Relaxed structures: amorphous SiO2/HfO2 with an oxide layer of 50% Al and 50% Sr

Each slab has the added oxide between SiO2 below and HfO2 above. Learned potentials melted, quenched and relaxed it. DFT then relaxed only its middle, for up to 12 steps.

A slab (Al4Hf24O106Si24Sr4), relaxed in r2SCAN:
162
Lattice="10.5 0 0 0 10.5 0 0 0 29" pbc="T T F"
O 5.556 5.339 5.498
O 2.915 6.08 5.525
O 3.831 10.454 5.538
O 4.749 7.971 5.619
O 6.627 9.704 5.642
O 1.243 9.675 5.773
Si 4.431 6.442 6.004
O 9.223 9.119 6.04
O 7.293 3.114 6.051
Si 5.069 9.499 6.077
O 1.045 4.351 6.159
O 0.517 7.113 6.157
Si 2.395 0.167 6.336
O 1.891 1.73 6.391
Si 1.555 5.878 6.415
O 9.864 2.401 6.462
Si 6.113 4.17 6.497
Si 0.204 8.68 6.549
Si 7.862 9.688 6.718
Si 0.844 2.901 6.895
Si 8.362 2.306 7.028
O 4.822 3.277 6.969
O 8.015 0.734 7.207
O 4.457 6.346 7.618
O 5.171 9.845 7.677
O 6.718 4.893 7.836
O 2.683 10.059 7.823
O 7.599 8.615 7.933
O 1.917 5.953 7.996
O 0.293 8.938 8.156
Si 4.509 2.993 8.549
O 8.348 3.036 8.499
O 0.941 3.118 8.509
O 3.85 1.557 8.748
Si 3.371 5.82 8.681
Si 4.021 10.445 8.658
Si 7.117 3.914 9.079
O 3.652 4.265 9.098
O 5.874 2.952 9.41
Si 7.53 8.907 9.546
Si 0.001 9.617 9.613
O 0.489 0.665 9.67
O 8.911 9.616 9.919
Si 0.923 2.237 9.968
O 3.402 6.524 10.091
O 7.194 7.427 10.09
O 3.693 10.046 10.22
O 7.564 4.78 10.324
O 6.438 9.859 10.364
O 2.491 2.041 10.625
O 0.545 8.655 10.824
O 9.47 6.447 10.907
O 0.32 3.195 11.048
Si 7.839 6.211 11.017
Si 3.445 0.878 11.253
Sr 2.343 4.563 11.37
O 5.009 1.328 11.457
Sr 4.88 7.691 11.484
Si 10.492 7.406 11.723
Si 6.167 0.227 11.779
O 7.481 0.976 12.341
O 6.97 6.331 12.331
O 1.33 6.652 12.268
O 2.832 0.58 12.676
O 5.627 9.677 12.91
O 9.622 7.682 13.046
O 3.654 5.9 13.109
O 3.098 8.435 13.319
Si 2.486 6.95 13.46
O 9.104 9.989 13.744
Si 8.14 0.795 13.829
Al 2.949 10.033 14.037
O 8.976 2.13 14.244
Si 8.839 8.447 14.199
Sr 5.935 5.789 14.382
O 7.333 8.091 14.585
O 6.916 3.789 14.885
O 1.698 6.787 14.855
O 1.479 10.261 14.86
O 7.052 0.501 14.973
Hf 5.804 9.46 15.043
O 4.1 0.033 15.335
Sr 0.947 2.176 15.267
Si 8.285 3.193 15.329
O 4.867 7.677 15.644
O 9.698 8.162 15.588
O 9.532 4.216 15.694
O 2.573 4.135 15.846
Al 0.368 9.501 15.845
Al 1.742 5.646 16.111
O 9.85 0.327 16.219
O 8.215 2.517 16.861
O 5.794 9.634 17.208
O 2.72 2.027 17.268
O 0.37 5.787 17.321
O 5.343 5.448 17.374
O 2.871 6.093 17.42
O 0.739 8.817 17.42
Hf 3.867 3.858 17.451
Hf 4.367 7.476 17.493
Hf 4.077 0.536 17.593
O 5.246 2.313 17.671
O 0.074 2.484 17.668
Hf 9.549 7.612 17.663
O 3.275 9.137 17.687
Hf 9.315 4.189 17.769
Hf 9.157 0.918 17.884
O 8.246 6.09 17.965
O 8.476 9.2 18.206
O 7.457 0.988 18.989
Hf 1.489 2.187 19.03
O 7.668 3.797 18.986
O 2.56 4 18.997
Hf 6.531 5.512 18.978
Hf 6.638 9.595 19.008
Al 6.384 2.462 19.146
Hf 1.54 5.826 19.105
O 5.727 7.552 19.142
Hf 1.761 9.141 19.113
O 2.581 0.501 19.201
O 10.491 0.573 19.429
O 5.107 0.386 19.468
O 5.228 3.984 19.527
O 10.498 4.24 19.488
O 2.706 7.437 19.542
O 0.028 7.455 19.451
O 1.137 2.283 21.119
O 6.387 2.283 21.117
O 1.139 5.783 21.121
O 6.388 5.785 21.119
O 1.141 9.278 21.123
O 6.389 9.281 21.119
O 3.861 2.291 21.313
O 9.11 2.282 21.311
O 3.859 5.794 21.315
O 9.111 5.786 21.315
O 3.861 9.289 21.314
O 9.112 9.283 21.314
Hf 4.976 0.539 21.6
Hf 10.226 0.534 21.601
Hf 4.976 4.042 21.601
Hf 10.226 4.034 21.601
Hf 4.978 7.54 21.603
Hf 10.23 7.535 21.606
Hf 2.39 2.289 22.703
Hf 7.638 2.282 22.701
Hf 2.39 5.79 22.707
Hf 7.641 5.784 22.704
Hf 2.393 9.287 22.708
Hf 7.642 9.283 22.704
O 1.095 0.539 23.076
O 3.536 0.541 23.125
O 6.343 0.537 23.075
O 8.786 0.533 23.126
O 1.094 4.04 23.077
O 3.537 4.041 23.127
O 6.344 4.038 23.075
O 8.786 4.032 23.125
O 1.099 7.534 23.082
O 3.542 7.542 23.134
O 6.349 7.535 23.077
O 8.79 7.535 23.132

A slab (Al4Hf24O106Si24Sr4), relaxed in r2SCAN:
162
Lattice="10.5 0 0 0 10.5 0 0 0 29" pbc="T T F"
O 7.792 6.409 5.434
O 9.318 0.576 5.547
O 5.131 6.697 5.542
O 4.4 3.028 5.624
O 6.5 4.325 5.587
O 0.735 9.336 5.571
O 9.634 3.344 5.718
O 1.735 3.892 5.809
O 2.828 7.731 5.831
O 7.236 1.981 5.872
O 10.344 5.91 5.925
Si 6.416 5.857 6.008
Si 8.843 1.992 6.207
Si 5.953 2.95 6.189
O 9.013 8.357 6.187
Si 0.259 4.372 6.328
Si 9.833 9.723 6.284
Si 9.035 6.769 6.389
Si 2.049 9.017 6.429
Si 3.193 3.701 6.537
O 2.794 10.474 6.536
Si 3.943 6.858 6.644
O 3.531 5.275 7.018
O 6.294 5.914 7.638
O 3.059 2.506 7.659
O 9.304 1.963 7.776
O 5.747 2.725 7.777
Si 2.815 0.906 7.889
O 4.352 7.884 7.88
O 1.593 8.544 7.911
O 9.842 10.011 7.884
O 0.318 4.396 7.955
O 8.743 6.346 7.962
Si 10.226 0.905 8.61
O 1.346 0.961 8.58
Si 7.461 5.685 8.74
O 3.918 0.04 8.774
O 1.959 6.339 9.021
Si 4.491 8.988 9.045
O 7.516 4.09 9.057
Si 6.034 3.289 9.291
Si 0.918 5.114 9.338
Si 1.896 7.896 9.349
O 6.001 8.947 9.599
O 4.69 4.092 9.765
O 6.887 6.428 10.045
O 9.816 0.842 10.122
O 1.899 4.061 10.067
O 8.662 8.172 10.11
O 3.279 8.489 10.07
O 10.263 5.892 10.256
O 6.274 2.147 10.42
O 0.763 8.321 10.409
Si 7.08 7.987 10.456
Si 3.39 3.903 10.833
Si 9.934 7.427 10.857
Sr 2.471 0.334 11.325
O 3.402 2.404 11.416
Si 9.412 0.896 11.666
O 8.378 2.101 11.894
Si 6.756 1.973 11.976
O 6.687 8.166 11.978
O 3.53 4.923 12.065
O 8.872 10.014 12.237
O 0.353 1.189 12.385
O 9.765 7.561 12.425
O 6.338 0.55 12.605
O 6.251 3.205 12.947
Al 6.898 9.445 13.159
O 0.139 3.502 13.35
Sr 4.353 6.732 13.335
O 3.423 0.107 13.522
Al 9.666 8.965 13.498
O 8.3 4.737 13.811
Si 0.211 1.971 13.856
Sr 3.7 3.002 13.862
O 5.5 8.764 14.147
Si 6.861 4.094 14.239
Si 9.852 4.617 14.236
O 0.222 5.972 14.239
O 0.665 9.422 14.265
O 9.364 1.422 14.537
O 8.15 9.227 14.489
O 1.557 1.615 14.648
O 5.853 5.295 14.581
Al 2.029 10.413 14.644
Al 4.652 10.149 14.749
O 2.803 7.225 15.434
O 5.966 0.508 15.508
O 7.003 3.017 15.459
Hf 7.868 0.89 15.722
O 10.066 4.108 15.749
O 2.717 4.307 15.654
Hf 1.466 5.796 15.763
Sr 6.732 7.475 15.889
O 3.256 9.962 15.896
O 4.658 3.001 17.133
Hf 2.853 8.394 17.117
O 8.344 2.14 17.332
O 1.006 7.319 17.297
O 8.387 10.16 17.313
O 1.063 2.256 17.441
O 4.711 7.709 17.37
O 8.157 4.698 17.525
O 8.568 7.42 17.453
Hf 6.511 3.402 17.633
O 1.145 4.804 17.579
Hf 2.848 3.474 17.691
Hf 9.912 3.676 17.729
O 1.422 9.825 17.848
Hf 9.986 8.829 17.936
O 6.093 5.152 18.596
O 3.184 5.151 18.829
Hf 1.158 1.021 18.994
Hf 8.329 0.989 19.029
Hf 8.131 6.191 18.95
Hf 4.751 6.564 19.033
Hf 1.22 6.182 19.083
O 6.72 2.278 19.32
O 9.923 5.079 19.263
O 2.851 7.651 19.321
O 2.74 2.257 19.388
O 9.899 2.29 19.42
O 9.922 10.26 19.359
O 6.535 7.502 19.525
O 10.067 7.593 19.506
O 1.209 1.131 21.134
O 4.706 1.133 21.134
O 8.207 1.133 21.135
O 1.209 6.383 21.125
O 4.709 6.384 21.125
O 8.21 6.384 21.127
O 1.209 3.659 21.323
O 4.706 3.658 21.321
O 8.207 3.66 21.323
O 1.208 8.91 21.323
O 4.714 8.911 21.322
O 8.212 8.913 21.32
Hf 2.957 2.541 21.616
Hf 6.456 2.544 21.613
Hf 9.957 2.544 21.614
Hf 2.961 7.795 21.606
Hf 6.462 7.795 21.607
Hf 9.959 7.795 21.609
Hf 1.21 5.131 22.711
Hf 4.708 5.131 22.709
Hf 8.209 5.132 22.711
Hf 1.209 10.379 22.717
Hf 4.711 10.379 22.716
Hf 8.211 10.379 22.717
O 2.957 1.172 23.091
O 6.454 1.176 23.089
O 9.961 1.174 23.089
O 2.959 3.982 23.14
O 6.456 3.986 23.135
O 9.958 3.984 23.138
O 2.957 6.424 23.078
O 6.459 6.427 23.081
O 9.961 6.425 23.083
O 2.962 9.229 23.136
O 6.464 9.232 23.138
O 9.957 9.23 23.141

A slab (Al4Hf24O106Si24Sr4), relaxed in r2SCAN:
162
Lattice="10.5 0 0 0 10.5 0 0 0 29" pbc="T T F"
O 3.676 7.601 5.29
O 3.082 10.198 5.424
O 5.307 5.463 5.505
O 2.122 2.226 5.587
O 2.661 4.949 5.58
O 0.123 4.007 5.782
O 5.762 9.239 5.797
Si 3.829 6.07 5.887
O 0.396 0.261 6.015
O 7.866 4.524 6.039
O 7.292 7.121 6.03
Si 4.127 9.036 5.969
O 8.884 2.026 6.14
Si 1.704 3.715 6.143
O 8.358 9.813 6.094
Si 1.979 0.696 6.162
Si 6.698 5.622 6.386
Si 9.169 3.607 6.464
Si 7.172 8.71 6.463
Si 9.377 0.523 6.592
O 3.804 6.419 7.47
O 4.008 9.13 7.586
O 1.901 3.538 7.746
O 2.336 0.606 7.757
O 6.119 5.39 7.938
O 9.402 3.874 8.049
O 7.287 8.563 8.097
O 9.405 0.626 8.219
O 8.967 6.445 8.333
Si 3.455 10.267 8.581
Si 4.685 5.792 8.661
Si 9.754 5.168 8.954
O 0.86 5.498 9.006
Si 8.414 7.812 9.007
O 4.608 0.813 9.104
Si 2.057 4.367 9.12
O 3.662 4.675 9.17
O 9.747 8.747 9.201
Si 9.44 10.295 9.553
O 4.96 6.841 9.826
O 2.71 9.482 9.787
O 7.907 10.319 10.068
O 9.236 4.904 10.439
O 1.91 3.741 10.615
O 7.918 7.529 10.568
O 10.354 0.492 10.667
Si 4.688 1.294 10.715
O 4.301 2.828 10.936
O 6.175 1.211 11.339
Si 4.574 6.732 11.387
Si 2.913 9.443 11.399
Si 7.282 0.082 11.502
O 3.808 0.28 11.66
Si 3.213 3.801 11.663
O 3.671 5.431 11.724
O 3.697 8.031 11.762
O 9.656 2.768 11.894
Si 9.167 4.365 11.994
Si 9.89 1.208 12.056
Si 7.279 7.678 12.067
O 6.629 9.223 12.104
O 5.974 6.687 12.168
O 1.601 9.273 12.274
O 8.46 0.509 12.536
O 7.742 4.481 12.648
Sr 1.335 6.789 12.602
O 10.387 5.026 12.822
O 2.912 3.425 13.146
O 0.509 0.982 13.163
O 8.025 7.525 13.474
Sr 0.823 3.192 14.061
O 10.459 8.173 14.169
Hf 0.97 9.815 14.283
Sr 6.611 5.498 14.395
O 5.105 7.752 14.604
Sr 6.537 9.649 14.699
O 2.568 6.641 14.796
O 2.831 9.285 14.855
Al 9.183 7.488 15.207
Si 3.638 7.895 15.159
O 8.912 5.754 15.438
O 10.321 0.219 15.616
O 7.879 8.293 16.145
O 10.334 3.568 16.19
O 7.344 0.81 16.326
O 7.519 3.756 16.257
Si 8.976 4.463 16.395
Al 9.055 0.547 16.714
Hf 1.782 6.542 16.692
O 0.075 7.486 16.672
O 3.594 7.633 16.793
Hf 6.805 2.325 17.601
O 5.024 1.382 17.892
O 9.089 1.927 17.893
O 1.695 4.936 17.865
O 9.247 4.745 17.99
Hf 7.234 8.327 18.087
O 9.045 9.844 18.055
O 1.527 9.928 18.126
O 5.276 3.794 18.175
O 5.324 9.118 18.188
O 2.196 2.323 18.278
Hf 0.349 3.155 18.31
O 6.42 6.553 18.341
O 2.022 7.481 18.492
Al 3.774 8.209 18.601
Hf 0.165 8.429 18.637
Al 3.899 2.723 18.79
O 8.787 7.46 18.968
O 7.088 1.519 19.471
Hf 5.501 5.283 19.529
Hf 5.365 0.185 19.575
Hf 1.943 0.558 19.639
O 3.982 6.689 19.575
Hf 8.923 0.571 19.709
Hf 9.092 5.671 19.749
Hf 2.091 5.768 19.741
O 0.179 1.654 19.777
O 3.598 4.18 20.046
O 0.33 6.799 20.018
O 3.59 9.425 20.003
O 7.208 9.517 20.021
O 3.802 1.467 20.06
O 0.252 4.281 20.054
O 7.313 4.558 20.147
O 0.084 9.646 20.226
O 1.952 0.175 21.774
O 5.452 0.178 21.769
O 8.943 0.177 21.771
O 1.954 5.427 21.779
O 5.456 5.43 21.781
O 8.945 5.428 21.783
O 1.956 2.898 21.968
O 5.453 2.901 21.973
O 8.951 2.901 21.971
O 1.955 8.148 21.97
O 5.458 8.148 21.974
O 8.954 8.148 21.97
Hf 0.204 4.015 22.26
Hf 3.705 4.014 22.261
Hf 7.202 4.018 22.264
Hf 0.204 9.263 22.256
Hf 3.707 9.262 22.254
Hf 7.204 9.264 22.255
Hf 1.954 1.425 23.358
Hf 5.453 1.424 23.357
Hf 8.95 1.427 23.357
Hf 1.955 6.678 23.362
Hf 5.456 6.677 23.367
Hf 8.954 6.678 23.366
O 0.197 0.13 23.727
O 3.706 0.128 23.727
O 7.199 0.131 23.729
O 0.205 5.381 23.734
O 3.705 5.38 23.736
O 7.201 5.381 23.745
O 0.205 2.571 23.78
O 3.701 2.57 23.787
O 7.202 2.573 23.787
O 0.205 7.823 23.785
O 3.705 7.822 23.785
O 7.207 7.826 23.789

A slab (Al4Hf24O106Si24Sr4), relaxed in r2SCAN:
162
Lattice="10.5 0 0 0 10.5 0 0 0 29" pbc="T T F"
O 2.317 4.683 5.31
O 4.77 3.497 5.503
O 10.159 4.002 5.472
O 4.715 6.122 5.58
O 7.372 3.883 5.862
Si 3.841 4.795 5.902
O 1.594 2.268 6.083
Si 1.159 3.825 6.098
O 6.919 7.622 6.114
O 6.469 1.469 6.335
Si 6.066 3.047 6.386
Si 8.874 3.632 6.424
O 2.811 0.039 6.456
O 8.157 9.908 6.457
Si 5.41 7.195 6.59
O 8.982 2.022 6.717
O 4.389 8.449 6.658
O 9.612 7.793 6.87
Si 7.846 0.887 7.013
Si 8.081 8.376 6.998
Si 2.26 1.358 7.232
Si 3.17 9.232 7.349
O 3.602 4.779 7.501
O 1.856 8.238 7.516
O 1.033 4.197 7.685
O 8.996 4.578 7.746
O 3.384 2.216 8.044
O 5.712 3.369 7.958
Si 0.318 7.854 7.991
O 5.585 6.609 8.105
O 1.217 0.791 8.335
Si 4.162 3.597 8.444
O 7.768 0.681 8.598
Si 10.361 4.846 8.599
O 7.567 8.204 8.557
O 3.718 9.927 8.725
O 0.245 6.421 8.765
O 10.392 9.069 8.967
Si 6.697 6.999 9.258
Si 0.507 10.466 9.503
O 7.647 5.849 9.671
O 4.301 4.068 9.924
O 10.32 4.219 10.11
Si 8.17 0.423 10.154
O 9.814 0.768 10.248
Si 3.325 9.935 10.319
O 5.772 7.473 10.541
O 1.712 10.25 10.603
Sr 7.444 3.879 10.668
O 8.081 9.418 10.751
O 4.14 0.651 11.023
O 3.473 8.487 11.017
O 7.305 1.349 11.126
O 2.119 3.843 11.362
Si 3.651 4.293 11.377
Si 4.534 7.358 11.545
Si 0.594 4.412 11.602
O 3.884 5.855 11.675
O 0.736 5.947 12.069
O 4.56 3.189 12.178
Si 8.415 9.126 12.308
Si 4.373 1.561 12.361
O 8.566 5.484 12.494
O 9.834 8.394 12.559
O 10.397 3.454 12.712
O 7.726 2.911 12.888
Al 9.819 6.621 12.904
O 7.3 8.204 12.945
O 8.518 0.125 13.01
Sr 0.706 0.177 13.091
O 5.708 1.053 13.13
Si 7.359 1.368 13.077
O 4.79 7.7 13.102
O 3.045 1.44 13.283
Al 8.86 4.078 13.457
Si 6.108 8.049 14.022
O 10.189 6.243 14.612
Al 2.969 2.484 14.733
O 5.849 9.421 14.764
O 7.437 1.364 14.856
O 2.932 4.225 14.85
Sr 2.092 6.712 14.896
O 1.485 9.297 14.949
O 6.435 6.849 15.004
O 8.475 4.104 15.147
O 1.774 1.371 15.536
O 4.45 2.295 15.666
Hf 5.703 0.671 15.775
Si 2.163 10.273 15.999
O 3.745 10.017 16.208
Hf 9.745 5.322 16.326
Hf 8.405 2.465 16.447
O 10.458 3.352 16.358
O 4.019 6.382 16.439
Hf 4.123 4.376 16.555
Al 6.666 6.186 16.558
O 6.137 4.525 16.759
O 0.839 6.173 17.174
O 8.304 6.407 17.189
O 5.993 9.875 17.308
O 6.628 1.803 17.362
Hf 0.91 2.034 17.436
Hf 4.51 8.278 17.359
O 1.591 0.028 17.537
O 9.585 1.164 17.476
O 2.435 3.447 17.477
O 8.431 3.819 17.904
O 6.097 7.204 17.92
O 2.618 8.149 17.958
O 4.624 4.125 18.686
Hf 6.67 3.671 18.787
Hf 1.187 7.07 18.909
O 9.736 7.644 19.03
Hf 5.907 0.284 19.074
O 4.125 1.347 19.117
Hf 7.793 7.171 19.181
O 4.473 9.26 19.241
Hf 2.781 10.277 19.265
Hf 2.925 3.516 19.411
O 1.527 1.863 19.542
Sr 9.579 10.144 19.458
O 1.801 5.265 19.738
O 7.166 9.058 19.733
O 7.015 5.392 19.798
O 6.822 1.928 19.865
O 1.321 9.016 19.911
O 2.948 0.124 21.463
O 8.199 0.117 21.471
O 2.946 3.625 21.467
O 8.197 3.622 21.471
O 2.942 7.133 21.465
O 8.194 7.122 21.47
O 0.422 0.125 21.658
O 5.673 0.123 21.664
O 0.421 3.626 21.659
O 5.673 3.624 21.665
O 0.417 7.126 21.659
O 5.668 7.124 21.662
Hf 1.538 1.875 21.948
Hf 1.535 5.377 21.95
Hf 1.538 8.875 21.947
Hf 6.788 1.873 21.957
Hf 6.785 5.376 21.955
Hf 6.787 8.873 21.955
Hf 4.201 0.122 23.049
Hf 4.198 7.125 23.05
Hf 9.456 0.121 23.051
Hf 4.201 3.623 23.052
Hf 9.453 3.622 23.052
Hf 9.451 7.124 23.051
O 2.91 1.876 23.42
O 8.162 1.875 23.426
O 2.906 5.379 23.421
O 8.16 5.376 23.425
O 2.909 8.88 23.421
O 8.16 8.873 23.427
O 0.102 1.872 23.472
O 5.35 1.873 23.477
O 0.1 5.374 23.474
O 5.347 5.374 23.477
O 0.102 8.874 23.474
O 5.349 8.872 23.477

A slab (Al4Hf24O106Si24Sr4), relaxed in r2SCAN:
162
Lattice="10.5 0 0 0 10.5 0 0 0 29" pbc="T T F"
O 1.498 8.148 5.32
O 4.139 8.991 5.45
O 9.318 9.075 5.422
O 3.448 6.298 5.74
O 6.758 9.815 5.69
Si 2.994 7.885 5.923
Si 0.307 8.926 6.111
O 0.81 10.486 6.215
Si 8.231 9.89 6.348
Si 5.265 9.789 6.376
O 5.073 0.924 6.551
O 8.931 0.849 6.74
O 4.364 3.748 6.781
O 0.397 2.699 6.992
Si 3.603 5.219 7.001
Si 0.012 1.104 7.103
Si 4.455 2.186 7.388
O 2.082 4.79 7.431
O 2.825 8.132 7.531
O 10.45 8.149 7.53
O 2.952 1.601 7.586
O 5.263 8.869 7.753
O 8.076 9.159 7.781
Si 1.056 3.74 8.101
O 4.382 6.175 8.109
O 8.307 6.559 8.201
Si 4.171 7.804 8.389
Si 9.045 8.014 8.359
O 0.596 0.721 8.601
O 5.297 2.321 8.787
Si 2.056 1.378 8.919
O 6.665 4.502 8.902
O 10.365 4.466 8.908
O 8.258 2.675 9.32
O 1.807 2.938 9.297
Si 7.439 5.843 9.368
Si 6.623 3.026 9.481
Si 9.274 3.839 9.921
O 9.355 8.039 9.944
O 4.188 7.947 10.011
O 6.551 6.961 10.098
O 2.626 0.64 10.248
O 8.43 5.138 10.428
O 6.439 3.025 11.092
Si 5.324 7.378 11.058
O 10.064 3.426 11.267
Si 10.12 7.599 11.304
O 0.987 8.405 11.379
O 0.05 6.045 11.58
O 0.421 0.625 11.755
Si 2.062 0.713 11.79
O 8.237 1.141 11.825
O 4.898 6.049 11.895
O 5.659 0.875 12.199
Si 6.853 1.948 12.21
O 5.748 8.469 12.165
Si 10.219 4.66 12.34
O 2.425 2.162 12.419
O 9.049 7.944 12.529
Si 9.628 0.962 12.643
Al 1.895 8.446 12.849
O 2.669 10.055 12.774
Al 6.014 9.906 12.991
O 2.805 6.996 13.126
Si 3.928 5.872 13.187
O 1.003 4.346 13.319
O 3.516 4.324 13.322
O 8.939 4.748 13.314
O 9.916 2.188 13.642
Si 2.264 3.3 13.568
O 7.165 2.597 13.709
O 9.373 10.225 13.727
Si 9.563 8.602 13.938
O 0.643 8.298 14.095
Al 8.794 3.318 14.44
O 6.461 10.453 14.537
O 4.729 6.149 14.619
O 2.193 2.623 15.018
Al 6.992 1.472 15.196
Sr 7.288 6.182 15.169
O 8.851 8.023 15.26
Sr 3.906 0.605 15.368
Sr 0.568 6.001 15.359
Sr 0.311 0.825 15.534
O 9.052 4.472 15.786
Si 4.16 7.12 15.841
O 5.096 8.438 15.793
O 8.5 2.037 15.884
O 2.577 7.232 16.03
O 2.068 9.934 16.048
O 5.722 2.174 16.107
O 4.692 6.531 17.271
O 0.161 7.286 17.446
O 7.349 7.062 17.483
Hf 1.82 8.676 17.472
O 3.541 1.758 17.601
O 0.321 2.065 17.57
Hf 9.133 3.398 17.558
O 0.471 4.576 17.575
O 7.258 9.684 17.616
O 10.443 9.835 17.556
O 7.129 4.187 17.653
O 3.655 4.304 17.652
Hf 5.314 3.132 17.789
Hf 5.643 8.375 17.901
Hf 8.963 8.366 17.877
O 3.813 9.335 17.897
Hf 2.009 3.119 18.075
O 8.741 1.717 18.867
O 2.194 6.951 18.958
Hf 3.669 0.423 19.135
Hf 0.145 0.624 19.116
O 5.605 1.645 19.082
Hf 7.254 5.715 19.106
Hf 3.85 5.801 19.098
Hf 0.367 5.93 19.091
Hf 7.242 0.449 19.2
O 9.058 4.444 19.43
O 9.025 6.97 19.357
O 1.834 9.729 19.426
O 1.929 1.716 19.518
O 5.579 6.992 19.454
O 5.476 4.416 19.577
O 2.008 4.465 19.633
O 5.54 9.68 19.625
O 8.983 9.677 19.61
O 0.25 0.33 21.243
O 3.735 0.323 21.237
O 7.255 0.325 21.242
O 0.251 5.58 21.238
O 3.751 5.575 21.241
O 7.233 5.578 21.243
O 3.744 3.046 21.424
O 0.245 3.056 21.44
O 7.239 3.052 21.43
O 0.25 8.303 21.43
O 3.748 8.299 21.432
O 7.251 8.303 21.44
Hf 1.998 4.17 21.721
Hf 5.49 4.172 21.725
Hf 8.992 4.167 21.723
Hf 1.999 9.42 21.723
Hf 5.498 9.414 21.722
Hf 9.002 9.421 21.729
Hf 0.246 1.584 22.826
Hf 3.742 1.583 22.819
Hf 7.242 1.586 22.821
Hf 0.25 6.836 22.821
Hf 3.747 6.832 22.825
Hf 7.246 6.831 22.827
O 1.994 0.292 23.198
O 5.492 0.292 23.185
O 9 0.293 23.2
O 1.999 2.734 23.249
O 5.489 2.732 23.249
O 8.988 2.733 23.248
O 1.999 5.542 23.192
O 5.492 5.54 23.203
O 8.995 5.542 23.189
O 1.997 7.984 23.251
O 5.496 7.982 23.252
O 9.002 7.982 23.252

A slab (Al4Hf24O106Si24Sr4), relaxed in r2SCAN:
162
Lattice="10.5 0 0 0 10.5 0 0 0 29" pbc="T T F"
O 9.98 6.447 5.388
O 8.835 9.25 5.409
O 1.002 4.284 5.734
O 8.344 1.584 5.815
Si 9.176 7.733 6.027
O 8.813 4.104 6.13
O 4.013 0.08 6.19
O 3.7 4.014 6.152
Si 10.143 5.045 6.229
O 7.734 7.048 6.219
O 5.351 8.254 6.182
Si 8.335 0.041 6.338
O 2.123 1.965 6.255
O 6.27 3.27 6.4
Si 2.203 3.553 6.56
O 1.362 9.98 6.614
Si 7.845 2.907 6.651
O 6.756 10.362 6.677
Si 2.582 0.539 6.842
O 5.545 5.747 6.77
Si 5.262 9.753 6.806
Si 6.294 7.138 6.9
Si 5.084 4.227 6.968
O 10.095 8.07 7.323
O 9.394 0.018 7.593
Si 0.196 9.522 7.679
O 10.331 5.324 7.831
O 1.98 3.914 8.148
O 7.871 2.614 8.266
O 2.798 0.661 8.441
O 6.611 7.559 8.447
O 4.989 9.603 8.393
O 4.756 4.007 8.537
Si 0.583 4.335 8.877
O 10.26 2.956 9.05
O 0.914 9.46 9.127
Si 6.134 8.852 9.291
O 7.43 9.737 9.541
Si 8.786 2.61 9.582
Si 2.063 10.454 9.711
Si 4.293 4.031 10.115
O 0.921 5.196 10.175
O 8.874 1.237 10.35
O 8.355 3.846 10.542
O 3.71 5.54 10.501
O 3.113 9.596 10.571
O 1.474 1.05 10.732
O 5.447 8.403 10.69
O 3.243 2.939 10.775
Si 8.176 10.372 10.861
O 5.571 3.859 11.113
Si 4.197 8.962 11.541
O 9.146 9.365 11.566
Si 2.089 2.183 11.697
Si 0.786 4.884 11.742
O 6.901 0.397 11.756
O 0.949 3.313 11.989
Si 3.423 6.097 11.998
Si 8.502 4.36 12.055
O 9.792 5.395 12.123
O 3.506 7.683 12.28
O 7.223 5.348 12.411
O 1.935 5.709 12.522
Si 5.826 4.487 12.591
O 4.66 9.931 12.757
Sr 8.802 7.589 12.936
O 4.526 5.425 12.996
O 8.634 3.231 13.134
Si 6.286 10.22 13.075
O 2.48 1.559 13.161
O 6.902 8.815 13.501
O 5.913 3.498 13.821
O 6.438 0.71 14.334
O 0.178 1.9 14.366
Si 1.605 1.278 14.595
Al 9.606 3.225 14.61
Al 6.707 2.345 14.926
O 10.262 4.836 14.885
O 1.513 10.157 15.039
Sr 3.663 8.554 15.09
O 9.88 7.857 15.326
Sr 3.919 4.127 15.542
O 8.331 2.548 15.663
Al 0.281 6.263 15.693
O 2.362 2.081 15.796
Sr 7.442 9.406 15.785
O 1.953 6.849 15.857
O 5.618 7.666 16.031
Al 0.187 9.36 16.003
O 5.5 2.494 16.148
O 9.625 0.13 16.54
O 0.094 5.921 17.492
O 7.08 0.558 17.608
Hf 8.887 1.755 17.624
O 0.511 8.584 17.625
O 0.247 2.799 17.724
O 3.865 5.904 17.651
O 7.349 5.891 17.748
O 3.646 8.461 17.717
O 3.844 0.685 17.765
O 3.722 3.283 17.834
Hf 2.205 1.962 17.884
Hf 5.583 7.142 17.904
O 7.447 8.396 17.932
O 7.316 3.05 18.001
Hf 2.128 7.065 17.954
Hf 5.522 1.906 18.059
Hf 8.966 6.978 18.229
O 1.802 0.383 19.123
O 9.11 0.353 19.23
Hf 0.23 4.263 19.261
Hf 7.272 4.481 19.336
Hf 3.811 4.604 19.342
O 1.94 5.579 19.331
Hf 3.769 9.765 19.254
Hf 7.233 9.839 19.318
Hf 0.258 9.663 19.375
O 5.555 5.644 19.513
O 5.524 0.398 19.607
O 9.087 5.581 19.604
O 5.484 8.397 19.641
O 1.988 3.068 19.716
O 5.465 3.138 19.764
O 9.102 3.069 19.76
O 2.02 8.34 19.757
O 9.163 8.282 19.787
O 0.279 4.229 21.406
O 3.777 4.227 21.409
O 7.282 4.232 21.412
O 0.284 9.478 21.419
O 3.793 9.481 21.417
O 7.288 9.483 21.422
O 0.284 1.704 21.6
O 3.784 1.705 21.607
O 7.284 1.708 21.613
O 0.284 6.957 21.605
O 3.784 6.958 21.604
O 7.284 6.959 21.611
Hf 2.033 2.823 21.891
Hf 5.533 2.823 21.898
Hf 9.035 2.824 21.894
Hf 2.034 8.074 21.899
Hf 5.535 8.075 21.903
Hf 9.035 8.077 21.904
Hf 0.286 0.241 22.996
Hf 3.785 0.239 22.998
Hf 7.285 0.241 23.003
Hf 0.281 5.487 22.989
Hf 3.78 5.488 22.991
Hf 7.282 5.488 22.995
O 2.032 1.391 23.422
O 5.532 1.391 23.427
O 9.039 1.392 23.424
O 2.03 4.198 23.359
O 5.531 4.198 23.365
O 9.033 4.199 23.363
O 2.033 6.637 23.42
O 5.529 6.637 23.427
O 9.035 6.638 23.424
O 2.037 9.449 23.368
O 9.036 9.45 23.376
O 5.536 9.451 23.373
